Relaxed structures: Fm-3m Xe(111) on Fd-3m Ge(111)

7 cells of Xe(111) on 9 of Ge(111), with [3-1-2] along [10-1]; the film is strained by +4.8% and +4.8% in the plane and −1.7% along its normal. The learned potential PET-MAD placed the film on the substrate, for up to three pairs of terminations. DFT then relaxed up to 6 Å on each side of the interface, with the rest of the substrate held and the rest of the film rigid, and the same atoms of each slab alone.

The interface (Ge126H9Xe42), relaxed in r2SCAN+rVV10:
177
Lattice="12.0024 0 0 -6.0012 10.3944 0 0 0 57.6" pbc="T T F"
H 2.011 1.156 7.085
H 6.012 1.156 7.085
H 10.013 1.156 7.085
H 0.01 4.621 7.085
H 4.011 4.621 7.085
H 8.012 4.621 7.085
H -1.99 8.085 7.085
H 2.011 8.085 7.085
H 6.012 8.085 7.085
Ge 2.009 1.157 8.627
Ge 6.01 1.157 8.627
Ge 10.011 1.157 8.627
Ge 0.009 4.622 8.627
Ge 4.01 4.622 8.627
Ge 8.01 4.622 8.627
Ge -1.992 8.086 8.627
Ge 2.009 8.086 8.627
Ge 6.01 8.086 8.627
Ge 0.008 2.312 9.406
Ge 4.009 2.312 9.406
Ge 8.01 2.312 9.406
Ge -1.992 5.776 9.406
Ge 2.008 5.776 9.406
Ge 6.009 5.776 9.406
Ge -3.993 9.241 9.406
Ge 0.008 9.241 9.406
Ge 4.009 9.241 9.406
Ge 0.007 2.311 11.851
Ge 4.008 2.311 11.851
Ge 8.009 2.311 11.851
Ge -1.993 5.775 11.851
Ge 2.008 5.775 11.851
Ge 6.009 5.775 11.851
Ge -3.993 9.24 11.851
Ge 0.007 9.24 11.851
Ge 4.008 9.24 11.851
Ge 0.007 0 12.673
Ge 4.008 0 12.673
Ge 8.009 0 12.673
Ge -1.994 3.465 12.673
Ge 2.007 3.465 12.673
Ge 6.008 3.465 12.673
Ge -3.994 6.93 12.673
Ge 0.007 6.93 12.673
Ge 4.008 6.93 12.673
Ge 0 0 15.122
Ge 4.001 0 15.122
Ge 8.002 0 15.122
Ge -2 3.465 15.122
Ge 2 3.465 15.122
Ge 6.001 3.465 15.122
Ge -4.001 6.93 15.122
Ge 0 6.93 15.122
Ge 4.001 6.93 15.122
Ge 2 1.155 15.939
Ge 6.001 1.155 15.939
Ge 10.002 1.155 15.939
Ge 0 4.62 15.939
Ge 4.001 4.62 15.939
Ge 8.002 4.62 15.939
Ge -2 8.085 15.939
Ge 2 8.085 15.939
Ge 6.001 8.085 15.939
Ge 2 1.155 18.389
Ge 6.001 1.155 18.389
Ge 10.002 1.155 18.389
Ge 0 4.62 18.389
Ge 4.001 4.62 18.389
Ge 8.002 4.62 18.389
Ge -2 8.085 18.389
Ge 2 8.085 18.389
Ge 6.001 8.085 18.389
Ge 0 2.31 19.206
Ge 4.001 2.31 19.206
Ge 8.002 2.31 19.206
Ge -2 5.775 19.206
Ge 2 5.775 19.206
Ge 6.001 5.775 19.206
Ge -4.001 9.239 19.206
Ge 0 9.239 19.206
Ge 4.001 9.239 19.206
Ge 0 2.31 21.655
Ge 4.001 2.31 21.655
Ge 8.002 2.31 21.655
Ge -2 5.775 21.655
Ge 2 5.775 21.655
Ge 6.001 5.775 21.655
Ge -4.001 9.239 21.655
Ge 0 9.239 21.655
Ge 4.001 9.239 21.655
Ge 0 0 22.472
Ge 4.001 0 22.472
Ge 8.002 0 22.472
Ge -2 3.465 22.472
Ge 2 3.465 22.472
Ge 6.001 3.465 22.472
Ge -4.001 6.93 22.472
Ge 0 6.93 22.472
Ge 4.001 6.93 22.472
Ge 2.01 3.494 24.92
Ge 6.004 3.465 24.928
Ge 9.972 3.458 24.919
Ge 4.004 6.926 24.935
Ge 7.996 6.927 24.934
Ge -0.002 6.951 24.93
Ge -5.98 10.37 24.916
Ge -1.973 10.387 24.93
Ge 1.983 10.372 24.935
Ge 10.016 1.139 25.708
Ge 2.015 1.163 25.707
Ge -0.012 4.616 25.713
Ge 6.025 1.169 25.795
Ge 4.008 4.626 25.796
Ge 7.994 4.605 25.801
Ge -2.016 8.083 25.786
Ge 2.013 8.054 25.803
Ge 6.019 8.08 25.805
Ge 9.938 1.001 28.204
Ge 2.142 1.203 28.202
Ge -0.127 4.752 28.21
Ge 5.867 1.103 28.279
Ge 4.156 4.537 28.281
Ge 7.985 4.833 28.287
Ge -1.907 8.035 28.268
Ge 5.806 7.991 28.293
Ge 1.974 8.224 28.291
Ge -0.011 2.317 28.466
Ge 7.947 2.389 28.501
Ge 2.087 5.79 28.505
Ge -4.05 9.153 28.497
Ge 4.018 2.308 29.44
Ge -2.011 5.806 29.443
Ge -0.008 9.244 29.378
Ge 3.974 9.223 29.438
Ge 6.002 5.776 29.455
Xe -0.037 2.311 32.147
Xe 7.696 0.963 32.42
Xe 0.955 6.702 32.401
Xe -2.736 9.659 32.406
Xe 4.248 3.975 32.994
Xe 8.406 5.153 33.001
Xe 5.321 8.163 32.992
Xe 5.146 1.284 36.186
Xe 9.444 2.698 36.233
Xe 1.578 4.322 36.206
Xe -1.721 7.296 36.167
Xe 2.539 8.721 36.172
Xe -5.08 10.322 36.227
Xe 5.974 5.771 36.408
Xe 10.28 0.324 39.702
Xe 2.564 1.809 39.702
Xe 6.85 3.294 39.702
Xe -0.865 4.779 39.702
Xe 3.421 6.264 39.702
Xe -4.295 7.749 39.702
Xe -0.008 9.234 39.702
Xe 7.708 0.819 43.177
Xe -0.008 2.304 43.177
Xe 4.279 3.789 43.177
Xe 8.565 5.274 43.177
Xe 0.849 6.759 43.177
Xe 5.136 8.244 43.177
Xe -2.58 9.729 43.177
Xe 5.111 1.31 46.736
Xe 9.397 2.795 46.736
Xe 1.681 4.279 46.736
Xe 5.968 5.764 46.736
Xe -1.748 7.249 46.736
Xe 2.539 8.734 46.736
Xe -5.177 10.219 46.736
Xe 10.293 0.289 50.291
Xe 2.577 1.774 50.291
Xe 6.863 3.259 50.291
Xe -0.852 4.744 50.291
Xe 3.434 6.229 50.291
Xe -4.282 7.713 50.291
Xe 0.005 9.198 50.291

The strained slab of Fm-3m Xe(111) alone (Xe42), relaxed in r2SCAN+rVV10:
42
Lattice="12.0024 0 0 -6.0012 10.3944 0 0 0 30.72" pbc="T T F"
Xe 7.69 0.795 6.521
Xe -0.025 2.267 6.512
Xe 4.269 3.78 6.52
Xe 8.56 5.252 6.504
Xe 0.857 6.746 6.525
Xe 5.128 8.233 6.512
Xe -2.588 9.718 6.514
Xe 5.136 1.317 10.075
Xe 9.425 2.808 10.075
Xe 1.712 4.276 10.073
Xe 6 5.776 10.061
Xe -1.716 7.253 10.072
Xe 2.575 8.75 10.065
Xe -5.15 10.23 10.077
Xe 10.302 0.324 13.627
Xe 2.586 1.809 13.627
Xe 6.872 3.294 13.627
Xe -0.843 4.779 13.627
Xe 3.443 6.264 13.627
Xe -4.273 7.749 13.627
Xe 0.014 9.234 13.627
Xe 7.73 0.819 17.102
Xe 0.014 2.304 17.102
Xe 4.301 3.789 17.102
Xe 8.587 5.274 17.102
Xe 0.871 6.759 17.102
Xe 5.158 8.244 17.102
Xe -2.558 9.729 17.102
Xe 5.133 1.31 20.661
Xe 9.419 2.795 20.661
Xe 1.704 4.28 20.661
Xe 5.99 5.765 20.661
Xe -1.726 7.249 20.661
Xe 2.561 8.735 20.661
Xe -5.155 10.219 20.661
Xe 10.315 0.289 24.216
Xe 2.599 1.774 24.216
Xe 6.885 3.259 24.216
Xe -0.83 4.744 24.216
Xe 3.456 6.229 24.216
Xe -4.26 7.714 24.216
Xe 0.027 9.198 24.216
